Relaxed crystal structures

Li2LaGa4 (R-3m), relaxed in r2SCAN+D4:
{"group": "R-3m", "cell": {"a": 4.297, "c": 24.356}, "sites": [["Li", "6c", 0, 0, 0.1439], ["La", "3a", 0, 0, 0], ["Ga", "6c", 0, 0, 0.2544], ["Ga", "6c", 0, 0, 0.4379]]}

Ce2SeF4 (R-3m), relaxed in r2SCAN+D4:
{"group": "R-3m", "cell": {"a": 4.139, "c": 23.017}, "sites": [["Ce", "6c", 0, 0, 0.2429], ["Se", "3a", 0, 0, 0], ["F", "6c", 0, 0, 0.1391], ["F", "6c", 0, 0, 0.4317]]}

Li4YP2 (R-3m), relaxed in r2SCAN+D4:
{"group": "R-3m", "cell": {"a": 4.089, "c": 22.415}, "sites": [["Li", "6c", 0, 0, 0.1404], ["Li", "6c", 0, 0, 0.428], ["Y", "3a", 0, 0, 0], ["P", "6c", 0, 0, 0.2543]]}

ZrTi4N2 (R-3m), relaxed in r2SCAN+D4:
{"group": "R-3m", "cell": {"a": 3.001, "c": 37.279}, "sites": [["Zr", "3a", 0, 0, 0], ["Ti", "6c", 0, 0, 0.1335], ["Ti", "6c", 0, 0, 0.4054], ["N", "6c", 0, 0, 0.2311]]}

Ce2PH4 (R-3m), relaxed in r2SCAN+D4:
{"group": "R-3m", "cell": {"a": 3.893, "c": 21.12}, "sites": [["Ce", "6c", 0, 0, 0.2473], ["P", "3a", 0, 0, 0], ["H", "6c", 0, 0, 0.135], ["H", "6c", 0, 0, 0.4322]]}
